Relaxed surfaces of Ti9C4O2 (P-3c1)

Miller indices refer to the conventional cell with roughly a = 5.3 Å, c = 14.7 Å. A slab's termination, or an adsorbate's site, needn't be the most stable one. Unless it was free, the lattice is the bulk crystal's, which may come from another functional.

A (10-14) slab with Cl added as an adsorbate (24 C, 1 Cl, 12 O and 54 Ti atoms, net moment 5.4 μB), relaxed in r2SCAN with the first 55 atoms held:
91
Lattice="5.2487 0 0 0 23.3378 0 0 0 23.2491" pbc="T T F"
Ti 1.734 2.509 6.213
Ti 3.492 6.202 6.3
Ti 1.781 17.913 6.275
C 0.036 6.934 6.815
C 5.211 18.585 6.788
Ti 4.485 1.278 7.067
O 0.028 3.131 7.083
Ti 0.761 12.989 7.143
Ti 0.835 5.061 7.223
Ti 4.265 8.791 7.212
O 0.066 14.801 7.155
Ti 4.479 16.692 7.159
Ti 0.983 20.447 7.189
C 2.587 13.444 7.746
C 2.669 1.763 7.8
O 2.578 9.62 7.891
Ti 3.595 19.361 7.929
O 2.662 21.268 7.885
Ti 3.462 3.836 8.017
Ti 1.665 7.733 7.951
C 2.687 17.405 7.987
C 2.597 5.802 8.051
Ti 3.425 11.603 8.119
Ti 1.758 15.468 8.053
Ti 1.778 23.245 8.085
C 0.023 0.578 8.809
C 5.184 12.251 8.829
Ti 0.882 10.373 8.888
Ti 4.29 14.247 8.942
Ti 0.88 18.175 8.929
Ti 4.355 22.025 8.876
Ti 0.936 2.589 8.974
Ti 4.388 6.545 8.971
C 5.198 8.518 9.012
C 0.052 20.157 8.984
Ti 3.556 1.472 9.819
Ti 1.667 13.145 9.847
C 2.63 3.402 9.9
Ti 1.783 5.336 9.933
Ti 3.417 9.256 9.913
O 2.583 11.221 9.943
C 2.629 15.051 9.914
Ti 3.491 16.969 9.903
Ti 1.824 20.904 9.884
O 2.639 22.88 9.912
Ti 0.842 0.296 10.817
C 5.243 2.229 10.849
O 5.234 6.089 10.837
Ti 4.382 12 10.846
C 5.244 13.918 10.835
O 0.042 17.749 10.806
Ti 4.456 19.713 10.836
Ti 4.317 4.16 10.93
Ti 0.8 8.066 10.865
Ti 0.957 15.825 10.902
C 2.672 20.453 11.737
Ti 1.69 3.048 11.779
C 2.578 8.81 11.763
Ti 1.748 10.792 11.821
Ti 3.583 14.723 11.808
Ti 3.477 22.428 11.78
C 2.607 5.055 11.919
Ti 3.527 6.943 11.881
C 2.689 16.718 11.92
Ti 1.741 18.595 11.862
Ti 4.448 17.367 12.631
Ti 4.381 1.789 12.722
Ti 0.876 5.716 12.673
Ti 0.867 13.501 12.697
C 0.021 23.176 12.703
Ti 4.284 9.604 12.821
C 5.189 11.562 12.763
Ti 0.952 21.243 12.794
C 5.187 3.857 12.918
O 5.221 7.693 12.875
O 0.042 19.352 12.856
C 0.037 15.524 13.003
Ti 1.793 0.578 13.512
Ti 3.602 20.171 13.535
Ti 1.651 8.518 13.557
Ti 3.397 12.276 13.584
O 2.558 14.167 13.592
Ti 1.863 15.981 13.606
O 2.578 2.513 13.675
Ti 3.382 4.378 13.702
C 2.574 22.038 13.932
C 2.665 10.384 13.959
Ti 4.367 22.756 14.441
Ti 0.864 3.27 14.535
Ti 0.848 11.055 14.476
Cl 4.407 4.064 16.015

A (10-14) slab with S added as an adsorbate (24 C, 12 O, 1 S and 54 Ti atoms, net moment 7.2 μB), relaxed in r2SCAN with the first 55 atoms held:
91
Lattice="5.2487 0 0 0 23.3378 0 0 0 23.2491" pbc="T T F"
Ti 1.734 2.509 6.213
Ti 3.492 6.202 6.3
Ti 1.781 17.913 6.275
C 0.036 6.934 6.815
C 5.211 18.585 6.788
Ti 4.485 1.278 7.067
O 0.028 3.131 7.083
Ti 0.761 12.989 7.143
Ti 0.835 5.061 7.223
Ti 4.265 8.791 7.212
O 0.066 14.801 7.155
Ti 4.479 16.692 7.159
Ti 0.983 20.447 7.189
C 2.587 13.444 7.746
C 2.669 1.763 7.8
O 2.578 9.62 7.891
Ti 3.595 19.361 7.929
O 2.662 21.268 7.885
Ti 3.462 3.836 8.017
Ti 1.665 7.733 7.951
C 2.687 17.405 7.987
C 2.597 5.802 8.051
Ti 3.425 11.603 8.119
Ti 1.758 15.468 8.053
Ti 1.778 23.245 8.085
C 0.023 0.578 8.809
C 5.184 12.251 8.829
Ti 0.882 10.373 8.888
Ti 4.29 14.247 8.942
Ti 0.88 18.175 8.929
Ti 4.355 22.025 8.876
Ti 0.936 2.589 8.974
Ti 4.388 6.545 8.971
C 5.198 8.518 9.012
C 0.052 20.157 8.984
Ti 3.556 1.472 9.819
Ti 1.667 13.145 9.847
C 2.63 3.402 9.9
Ti 1.783 5.336 9.933
Ti 3.417 9.256 9.913
O 2.583 11.221 9.943
C 2.629 15.051 9.914
Ti 3.491 16.969 9.903
Ti 1.824 20.904 9.884
O 2.639 22.88 9.912
Ti 0.842 0.296 10.817
C 5.243 2.229 10.849
O 5.234 6.089 10.837
Ti 4.382 12 10.846
C 5.244 13.918 10.835
O 0.042 17.749 10.806
Ti 4.456 19.713 10.836
Ti 4.317 4.16 10.93
Ti 0.8 8.066 10.865
Ti 0.957 15.825 10.902
C 2.67 20.448 11.745
Ti 1.688 3.049 11.774
C 2.571 8.815 11.764
Ti 1.744 10.798 11.821
Ti 3.584 14.722 11.802
Ti 3.474 22.437 11.778
C 2.601 5.059 11.935
Ti 3.518 6.947 11.873
C 2.69 16.693 11.862
Ti 1.728 18.584 11.93
Ti 4.411 1.809 12.733
Ti 0.847 5.728 12.665
Ti 0.863 13.506 12.703
Ti 4.416 17.371 12.697
C 0.021 23.18 12.703
Ti 4.277 9.612 12.82
C 5.185 11.566 12.764
O 0.025 19.39 12.823
Ti 0.953 21.263 12.812
C 5.201 3.876 12.945
O 5.21 7.706 12.863
C 0.036 15.54 12.988
Ti 1.787 0.595 13.52
Ti 1.642 8.523 13.561
Ti 3.389 12.286 13.586
O 2.561 14.166 13.583
Ti 1.881 16.008 13.596
Ti 3.595 20.206 13.562
O 2.595 2.516 13.666
Ti 3.388 4.372 13.681
C 2.592 22.071 13.925
C 2.66 10.387 13.96
S 2.624 18.187 14.385
Ti 0.89 3.148 14.536
Ti 0.845 11.058 14.475
Ti 4.377 22.792 14.454

A (10-14) slab (32 C, 16 O and 72 Ti atoms, net moment 7 μB), relaxed in r2SCAN:
120
Lattice="5.2487 0 0 0 23.3378 0 0 0 26.0988" pbc="T T F"
Ti 1.737 2.433 7.485
Ti 3.514 6.202 7.536
Ti 1.756 17.93 7.527
C 0.06 6.927 8.049
C 5.189 18.592 8.045
Ti 4.503 1.233 8.343
O 0.046 3.105 8.328
Ti 4.301 8.797 8.441
Ti 0.757 12.984 8.404
O 0.057 14.8 8.415
Ti 4.464 16.692 8.432
Ti 0.847 5.048 8.474
Ti 0.948 20.463 8.45
C 2.579 13.45 9.015
C 2.691 1.757 9.08
O 2.61 9.615 9.129
Ti 1.693 7.724 9.172
C 2.671 17.41 9.233
Ti 3.574 19.366 9.177
O 2.635 21.266 9.16
Ti 3.491 3.827 9.256
C 2.611 5.792 9.281
Ti 1.749 15.47 9.309
Ti 1.777 23.256 9.345
Ti 3.43 11.611 9.365
C 0.035 0.585 10.12
Ti 0.905 10.387 10.096
C 5.186 12.267 10.103
Ti 4.335 22.038 10.136
Ti 0.953 2.587 10.238
Ti 4.407 6.544 10.197
C 5.247 8.516 10.245
Ti 4.281 14.25 10.206
Ti 0.859 18.175 10.18
C 0.01 20.156 10.253
Ti 3.579 1.475 11.086
C 2.662 3.393 11.138
Ti 3.471 9.269 11.136
Ti 1.656 13.15 11.114
Ti 1.768 20.929 11.134
Ti 1.793 5.331 11.184
O 2.585 11.22 11.176
C 2.596 15.049 11.157
Ti 3.473 16.973 11.172
O 2.645 22.888 11.181
O 5.247 17.737 12.041
Ti 0.868 0.33 12.102
Ti 4.343 4.164 12.101
O 0.011 6.086 12.05
Ti 0.836 8.041 12.11
Ti 4.375 12.011 12.095
Ti 0.917 15.831 12.122
Ti 4.401 19.693 12.115
C 0.033 2.28 12.18
C 5.219 13.952 12.175
C 2.602 8.746 12.94
C 2.626 20.402 12.94
Ti 1.797 3.024 13.013
Ti 3.46 14.679 13.02
Ti 1.708 18.538 13.047
Ti 3.541 6.891 13.052
Ti 1.788 10.75 13.079
Ti 3.452 22.405 13.086
C 2.623 5.026 13.159
C 2.647 16.683 13.159
C 0.03 11.476 13.924
C 5.216 23.148 13.919
Ti 4.381 1.76 13.997
Ti 0.848 5.735 13.984
Ti 4.331 9.597 13.977
Ti 0.873 13.417 14.004
Ti 4.413 17.387 13.989
O 5.238 19.342 14.049
Ti 0.905 21.264 13.998
O 0.002 7.691 14.058
O 2.604 2.54 14.918
Ti 1.775 8.455 14.927
C 2.653 10.379 14.942
O 2.664 14.209 14.923
Ti 3.456 20.097 14.915
Ti 1.67 0.615 15.012
Ti 3.48 4.499 14.964
Ti 3.593 12.278 14.984
Ti 1.778 16.159 14.963
C 2.587 22.035 14.961
C 5.239 5.273 15.846
Ti 4.389 7.253 15.919
Ti 0.968 11.178 15.893
C 0.002 16.913 15.854
Ti 0.841 18.884 15.902
Ti 4.296 22.841 15.861
C 5.214 1.506 15.979
Ti 0.914 3.39 15.963
C 0.062 13.161 15.995
Ti 4.344 15.042 16.002
Ti 1.819 13.817 16.734
Ti 3.472 2.173 16.754
Ti 3.5 9.958 16.79
C 2.638 19.636 16.818
Ti 1.758 21.601 16.843
O 2.614 4.162 16.939
Ti 1.674 6.062 16.921
C 2.578 8.018 16.866
Ti 3.555 17.704 16.927
C 2.558 0.334 17.019
O 2.639 15.814 16.97
C 2.67 11.978 17.084
Ti 4.3 4.966 17.648
Ti 4.402 20.38 17.625
Ti 0.785 8.736 17.667
O 5.191 10.628 17.684
Ti 4.491 12.445 17.695
Ti 0.948 16.631 17.657
Ti 0.745 0.857 17.755
O 5.202 22.324 17.771
C 0.06 6.836 18.054
C 5.189 18.502 18.05
Ti 3.492 7.499 18.572
Ti 1.735 19.226 18.563
Ti 3.512 22.996 18.614

A (11-23) slab (40 C, 20 O and 90 Ti atoms, net moment 10.1 μB), relaxed in r2SCAN:
150
Lattice="9.0909 0 0 4.5455 16.615 0 0 0 26.3542" pbc="T T F"
O 9.023 1.891 7.689
C 7.394 7.257 7.858
C 3.804 12.375 8.247
Ti 9.122 0.123 8.332
C 10.426 9.262 8.284
C 3.025 3.865 8.355
C 6.048 3.974 8.445
Ti 4.49 5.332 8.444
Ti 11.908 10.673 8.396
O 9.182 14.926 8.416
Ti 1.595 5.386 8.521
Ti 7.573 5.415 8.461
O 4.412 9.455 8.464
Ti 9.079 10.876 8.465
C 12.235 15.219 8.472
Ti 7.555 16.418 8.544
Ti 10.597 16.361 8.503
Ti 5.591 11.194 8.611
Ti 10.931 13.492 8.645
Ti 7.542 2.571 8.749
Ti 1.483 2.533 8.802
Ti 4.57 2.543 8.784
Ti 9.029 7.923 8.82
Ti 2.962 7.985 8.834
Ti 5.913 8.136 8.776
Ti 4.738 13.946 8.774
Ti 7.716 13.56 8.893
C 7.458 11.56 9.517
C 1.517 0.513 9.668
O 4.547 0.621 9.698
O 9.104 6.001 9.712
C 10.548 11.664 9.665
C 2.997 6.151 9.787
Ti 10.582 9.72 10.65
Ti 9.171 15.288 10.62
Ti 3.069 4.192 10.658
Ti 6.099 4.173 10.702
Ti 9.046 4.166 10.711
Ti 4.549 9.729 10.737
Ti 7.477 9.752 10.665
Ti 12.172 15.315 10.679
C 7.578 2.625 10.804
C 6.021 8.138 10.82
O 4.605 13.813 10.812
Ti 6.147 15.308 10.76
C 1.525 2.795 10.922
O 9.025 8.261 10.915
Ti 12.182 12.241 10.948
C 7.659 13.858 10.936
Ti 3.011 1.272 11.042
Ti 7.546 6.75 11.042
Ti 9.044 12.244 11.016
Ti 6.11 12.337 11.028
Ti 6.069 1.2 11.084
Ti 9.153 1.265 11.083
Ti 4.517 6.713 11.09
Ti 10.534 6.758 11.1
O 4.534 4.793 12.015
C 3.008 10.302 11.972
C 10.635 15.82 11.978
C 7.552 4.951 12.099
C 6.051 10.483 12.079
O 4.567 16.021 12.058
Ti 7.569 2.957 12.916
Ti 4.566 14.081 12.92
Ti 1.556 2.926 13.009
Ti 4.501 2.928 13.027
Ti 2.963 8.478 13.047
Ti 6.043 8.537 12.962
Ti 9.144 8.495 13.036
Ti 7.642 14.009 13.011
Ti 10.591 14.007 12.985
C 3.03 1.391 13.144
O 9.122 12.475 13.131
C 12.153 12.658 13.148
C 6.061 1.545 13.21
C 10.574 6.893 13.206
O 4.515 7.076 13.223
Ti 4.59 0.008 13.327
Ti 7.535 0.01 13.346
Ti 5.994 5.542 13.343
Ti 4.492 11.056 13.318
Ti 10.673 11.073 13.308
Ti 3.046 5.544 13.369
Ti 9.071 5.471 13.434
Ti 7.594 11.014 13.392
Ti 6.067 16.594 13.438
O 9.07 3.53 14.296
C 7.585 9.068 14.275
C 6.084 14.6 14.255
O 9.103 14.758 14.34
C 3.002 3.732 14.376
C 10.629 9.249 14.382
Ti 3.022 1.737 15.27
Ti 6.08 1.664 15.312
Ti 9.029 1.671 15.272
Ti 7.527 7.214 15.326
Ti 4.593 7.307 15.338
Ti 6.09 12.802 15.312
Ti 9.119 12.838 15.265
Ti 12.193 12.793 15.254
C 7.566 0.142 15.432
C 5.978 5.693 15.418
Ti 10.545 7.31 15.406
O 4.611 11.291 15.439
O 9.031 5.739 15.542
C 7.616 11.413 15.534
C 1.512 0.312 15.55
Ti 7.49 4.243 15.594
Ti 9.088 9.822 15.617
Ti 4.591 15.385 15.643
Ti 1.464 4.237 15.675
Ti 4.466 4.263 15.734
Ti 3.054 9.831 15.704
Ti 6.159 9.799 15.689
Ti 7.537 15.378 15.652
Ti 10.568 15.36 15.696
C 10.639 13.4 16.567
O 4.533 13.55 16.642
O 4.544 2.316 16.657
C 7.574 2.423 16.686
C 3.089 7.887 16.689
C 6.179 7.991 16.837
Ti 5.92 5.991 17.461
Ti 4.607 11.628 17.534
Ti 10.675 11.566 17.52
Ti 1.549 0.366 17.605
Ti 4.521 0.393 17.57
Ti 7.608 0.403 17.552
Ti 8.898 5.605 17.581
Ti 7.724 11.415 17.578
Ti 2.706 6.059 17.709
Ti 8.046 8.357 17.743
Ti 6.081 3.133 17.81
Ti 12.041 14.165 17.833
Ti 3.04 3.19 17.851
C 1.402 4.332 17.883
O 4.455 4.625 17.938
Ti 4.557 8.675 17.89
O 9.224 10.097 17.89
Ti 6.063 14.137 17.893
Ti 9.146 14.219 17.91
C 7.588 15.577 17.909
Ti 9.06 2.814 18.022
Ti 10.819 8.878 17.958
C 10.611 15.686 17.999
C 9.833 7.176 18.107
C 3.211 10.29 18.071
C 6.243 12.295 18.496
O 9.159 1.046 18.665

A (10-12) slab (24 C, 12 O and 54 Ti atoms, net moment 7.1 μB), relaxed in r2SCAN:
90
Lattice="5.2487 0 0 0 17.2256 0 0 0 24.9283" pbc="T T F"
Ti 3.508 1.994 7.462
Ti 4.299 4.821 7.532
Ti 3.637 7.725 7.507
Ti 4.365 10.607 7.462
Ti 3.574 13.434 7.532
Ti 4.236 16.338 7.507
C 2.533 0.056 7.749
C 0.056 2.948 7.731
C 0.091 8.669 7.749
C 2.569 11.561 7.731
O 2.59 5.837 7.869
O 0.034 14.45 7.869
Ti 0.903 1.208 8.543
Ti 1.68 4.036 8.528
Ti 1.721 9.821 8.543
Ti 0.944 12.648 8.528
Ti 0.892 6.913 8.557
Ti 1.733 15.526 8.557
C 2.583 2.295 9.29
C 0.019 5.154 9.315
O 2.624 8.01 9.264
C 0.041 10.908 9.29
C 2.605 13.767 9.315
O 0 16.623 9.264
Ti 3.479 0.437 9.868
Ti 4.383 3.264 9.877
Ti 3.498 6.163 9.875
Ti 4.394 9.05 9.868
Ti 3.49 11.877 9.877
Ti 4.375 14.776 9.875
Ti 1.764 2.41 11.213
Ti 0.837 5.297 11.216
Ti 1.785 8.188 11.214
Ti 0.86 11.022 11.213
Ti 1.787 13.91 11.216
Ti 0.839 16.801 11.214
C 2.615 0.525 11.772
O 5.244 3.424 11.789
C 2.596 6.265 11.759
C 0.009 9.138 11.772
O 2.629 12.037 11.789
C 0.028 14.878 11.759
Ti 4.304 1.642 12.456
Ti 3.528 4.523 12.464
Ti 4.304 7.404 12.472
Ti 3.569 10.254 12.456
Ti 4.345 13.136 12.464
Ti 3.569 16.017 12.472
O 5.244 5.622 13.14
O 2.629 14.235 13.14
C 2.596 2.781 13.17
C 2.615 8.521 13.157
C 0.028 11.394 13.17
C 0.009 17.134 13.157
Ti 1.785 0.858 13.714
Ti 0.837 3.749 13.713
Ti 1.764 6.636 13.715
Ti 0.839 9.471 13.714
Ti 1.787 12.362 13.713
Ti 0.86 15.249 13.715
Ti 3.498 2.883 15.053
Ti 4.383 5.782 15.051
Ti 3.479 8.609 15.06
Ti 4.375 11.496 15.053
Ti 3.49 14.394 15.051
Ti 4.394 17.222 15.06
C 0.019 3.892 15.613
C 2.583 6.751 15.639
C 2.605 12.505 15.613
C 0.041 15.363 15.639
O 2.624 1.036 15.664
O 0 9.649 15.664
Ti 0.892 2.133 16.371
Ti 1.68 5.01 16.401
Ti 0.903 7.838 16.386
Ti 1.733 10.746 16.371
Ti 0.944 13.623 16.401
Ti 1.721 16.451 16.386
O 2.59 3.209 17.059
O 0.034 11.821 17.059
C 0.091 0.377 17.179
C 0.056 6.098 17.197
C 2.533 8.99 17.179
C 2.569 14.711 17.197
Ti 3.637 1.321 17.421
Ti 4.299 4.225 17.396
Ti 4.236 9.934 17.421
Ti 3.574 12.837 17.396
Ti 3.508 7.052 17.466
Ti 4.365 15.664 17.466

A (10-10) slab (24 C, 12 O and 54 Ti atoms, net moment 6.8 μB), relaxed in r2SCAN with the first 30 atoms held:
90
Lattice="5.2487 0 0 0 14.6313 0 0 0 26.9144" pbc="T T F"
O 0 2.375 11.949
Ti 1.704 3.658 11.949
O 0 4.941 11.949
Ti 3.477 6.114 11.895
O 0 9.69 11.949
Ti 3.545 10.973 11.949
O 0 12.257 11.949
Ti 1.771 13.43 11.895
Ti 3.477 1.201 12.002
Ti 1.771 8.517 12.002
Ti 4.397 3.658 13.424
Ti 0.852 10.973 13.424
Ti 0.932 1.201 13.456
C 2.624 2.555 13.464
Ti 0.839 6.114 13.51
C 2.624 7.211 13.464
Ti 4.317 8.517 13.456
C 2.624 9.871 13.464
Ti 4.409 13.43 13.51
C 2.624 14.527 13.464
Ti 3.464 1.201 14.934
Ti 1.785 8.517 14.934
C 0 0.105 14.979
Ti 1.772 3.658 15.019
C 0 4.761 14.979
Ti 3.556 6.114 14.987
C 0 7.42 14.979
Ti 3.476 10.973 15.019
C 0 12.076 14.979
Ti 1.692 13.43 14.987
O 2.725 5.026 7.436
O 2.524 12.342 7.436
O 2.605 2.376 7.54
Ti 4.174 3.605 7.534
Ti 1.07 6.06 7.477
O 2.643 9.692 7.54
Ti 1.074 10.92 7.534
Ti 4.179 13.375 7.477
Ti 0.918 1.374 7.555
Ti 4.331 8.69 7.555
Ti 1.725 3.766 8.841
C 0.008 7.217 8.766
Ti 3.524 11.081 8.841
C 5.24 14.533 8.766
Ti 3.526 1.181 8.914
C 5.219 2.564 8.931
Ti 1.722 8.497 8.914
C 0.03 9.879 8.931
Ti 3.486 6.132 8.985
Ti 1.763 13.448 8.985
Ti 0.81 1.195 10.398
Ti 0.929 6.119 10.395
Ti 4.439 8.51 10.398
Ti 4.32 13.435 10.395
C 2.611 0.11 10.453
Ti 4.365 3.672 10.482
C 2.607 4.778 10.456
C 2.638 7.426 10.453
Ti 0.883 10.988 10.482
C 2.641 12.093 10.456
Ti 0.881 6.117 16.435
Ti 4.368 13.433 16.435
Ti 0.823 1.195 16.542
O 2.598 2.369 16.471
Ti 4.323 3.665 16.506
O 2.627 4.95 16.497
Ti 4.425 8.51 16.542
O 2.65 9.685 16.471
Ti 0.925 10.981 16.506
O 2.622 12.266 16.497
Ti 1.707 3.666 17.916
Ti 3.542 10.982 17.916
Ti 3.545 1.268 17.954
Ti 1.704 8.584 17.954
C 5.223 2.582 18.116
C 0.08 7.176 18.089
C 0.025 9.897 18.116
C 5.169 14.491 18.089
Ti 3.61 5.985 18.152
Ti 1.639 13.3 18.152
C 2.545 0.154 19.285
C 2.704 7.469 19.285
Ti 0.837 1.138 19.4
Ti 4.411 8.453 19.4
Ti 4.157 3.678 19.508
C 2.407 4.649 19.485
Ti 1.091 10.994 19.508
C 2.842 11.965 19.485
Ti 1.194 6.26 19.638
Ti 4.055 13.575 19.638

A (01-16) slab (40 C, 20 O and 90 Ti atoms, net moment 24.6 μB), relaxed in r2SCAN:
150
Lattice="5.2487 0 0 0 30.9496 0 0 0 25.4442" pbc="T T F"
Ti 3.544 15.309 7.445
Ti 3.493 5.086 7.472
Ti 4.282 30.785 7.499
C 2.802 13.497 7.633
C 5.064 28.981 7.653
Ti 0.758 6.337 8.093
Ti 0.842 16.775 8.129
Ti 1.767 1.392 8.159
Ti 1.967 11.724 8.19
Ti 1.865 21.787 8.167
Ti 0.667 27.209 8.206
O 5.175 4.553 8.44
O 2.508 9.794 8.42
O 0.144 25.28 8.429
O 2.59 20.027 8.505
Ti 3.396 7.925 8.83
Ti 3.387 18.173 8.797
Ti 4.382 2.684 8.89
Ti 4.378 13.026 8.902
C 0.055 21.494 8.888
Ti 4.526 23.4 8.881
Ti 3.505 28.491 8.931
C 0.005 0.761 9.026
C 2.562 6.03 8.952
C 2.612 16.23 9.02
Ti 1.817 14.292 9.432
Ti 0.819 29.765 9.44
Ti 1.741 4.064 9.511
C 5.214 7.436 9.618
Ti 0.916 9.262 9.614
Ti 0.887 19.577 9.552
C 2.698 22.892 9.619
Ti 1.744 24.737 9.603
C 5.22 17.706 9.658
C 2.598 2.166 9.778
C 2.699 12.388 9.998
C 5.192 27.868 10.023
Ti 3.444 0.22 10.22
Ti 4.273 5.456 10.201
Ti 3.486 10.479 10.212
Ti 4.419 15.72 10.164
Ti 3.616 20.926 10.16
Ti 4.416 25.956 10.224
O 0.055 13.823 10.543
O 2.606 8.566 10.644
O 2.579 29.281 10.574
O 0.043 24.049 10.653
Ti 1.669 6.671 10.84
Ti 1.7 17.039 10.849
Ti 0.89 1.511 10.9
Ti 0.973 22.156 10.874
Ti 0.9 11.901 10.966
Ti 1.739 27.373 10.986
C 0.019 10.05 11.241
C 2.626 25.521 11.241
C 2.594 4.765 11.338
C 0.019 20.253 11.34
Ti 4.392 18.319 11.541
Ti 3.45 2.824 11.594
Ti 4.435 8.078 11.627
Ti 3.451 23.542 11.628
Ti 3.593 13.207 11.68
Ti 4.298 28.68 11.713
C 5.209 6.145 11.965
C 0.012 16.418 12.028
C 2.658 21.613 11.956
C 2.599 0.914 12.091
Ti 0.823 4.264 12.331
Ti 0.881 14.527 12.334
Ti 1.786 19.746 12.334
Ti 1.739 9.351 12.415
Ti 0.905 24.826 12.415
Ti 1.749 29.982 12.372
O 5.209 2.328 12.642
O 2.643 17.815 12.603
O 0.04 12.6 12.803
O 2.606 28.062 12.841
Ti 3.51 5.577 13.03
Ti 4.343 21.051 13.029
Ti 4.367 0.401 13.111
Ti 4.426 10.664 13.113
Ti 3.5 15.895 13.073
Ti 3.463 26.131 13.11
C 2.65 14.014 13.353
C 5.237 29.459 13.416
C 0.04 8.783 13.479
C 2.591 24.265 13.488
Ti 0.95 17.197 13.731
Ti 1.656 1.721 13.764
Ti 0.814 6.85 13.817
Ti 1.798 22.335 13.816
Ti 1.799 12.104 13.851
Ti 0.856 27.558 13.903
C 2.655 10.163 14.107
C 5.23 25.624 14.104
C 5.229 4.878 14.203
C 2.623 20.356 14.204
Ti 4.348 3.027 14.478
Ti 4.358 13.417 14.544
Ti 3.509 18.505 14.458
Ti 3.58 8.257 14.605
Ti 4.275 23.722 14.571
Ti 3.548 28.838 14.596
O 2.643 6.362 14.8
O 5.205 21.829 14.791
O 5.193 1.105 14.901
O 2.67 16.597 14.87
Ti 1.763 4.449 15.233
Ti 0.976 9.472 15.243
Ti 1.804 14.708 15.225
Ti 0.832 19.921 15.22
Ti 1.632 24.952 15.284
Ti 0.829 30.157 15.28
C 2.55 2.54 15.446
C 0.057 18.009 15.421
C 2.651 12.762 15.666
Ti 4.333 5.666 15.83
C 0.035 7.492 15.827
Ti 3.505 21.14 15.842
C 2.551 22.986 15.825
C 0.029 28.171 15.787
Ti 3.508 10.864 15.934
Ti 4.361 26.301 15.893
Ti 3.432 0.636 16.012
Ti 4.43 16.113 16.005
C 5.243 14.167 16.418
C 2.637 29.648 16.425
Ti 0.871 1.902 16.542
C 2.687 8.897 16.493
Ti 1.743 17.387 16.513
Ti 1.853 7.003 16.614
Ti 0.867 12.244 16.554
Ti 0.722 22.478 16.563
C 5.194 24.383 16.557
Ti 1.861 27.704 16.648
O 2.659 25.85 16.939
O 2.74 5.134 17.024
O 0.074 10.374 17.005
O 5.104 20.597 17.015
Ti 4.582 18.668 17.238
Ti 3.281 3.204 17.254
Ti 3.482 13.536 17.285
Ti 3.384 24.09 17.277
Ti 4.407 29.103 17.316
Ti 4.49 8.591 17.351
C 2.447 1.431 17.811
C 0.184 16.897 17.791
Ti 0.966 15.093 17.945
Ti 1.756 9.842 17.972
Ti 1.705 30.568 17.999
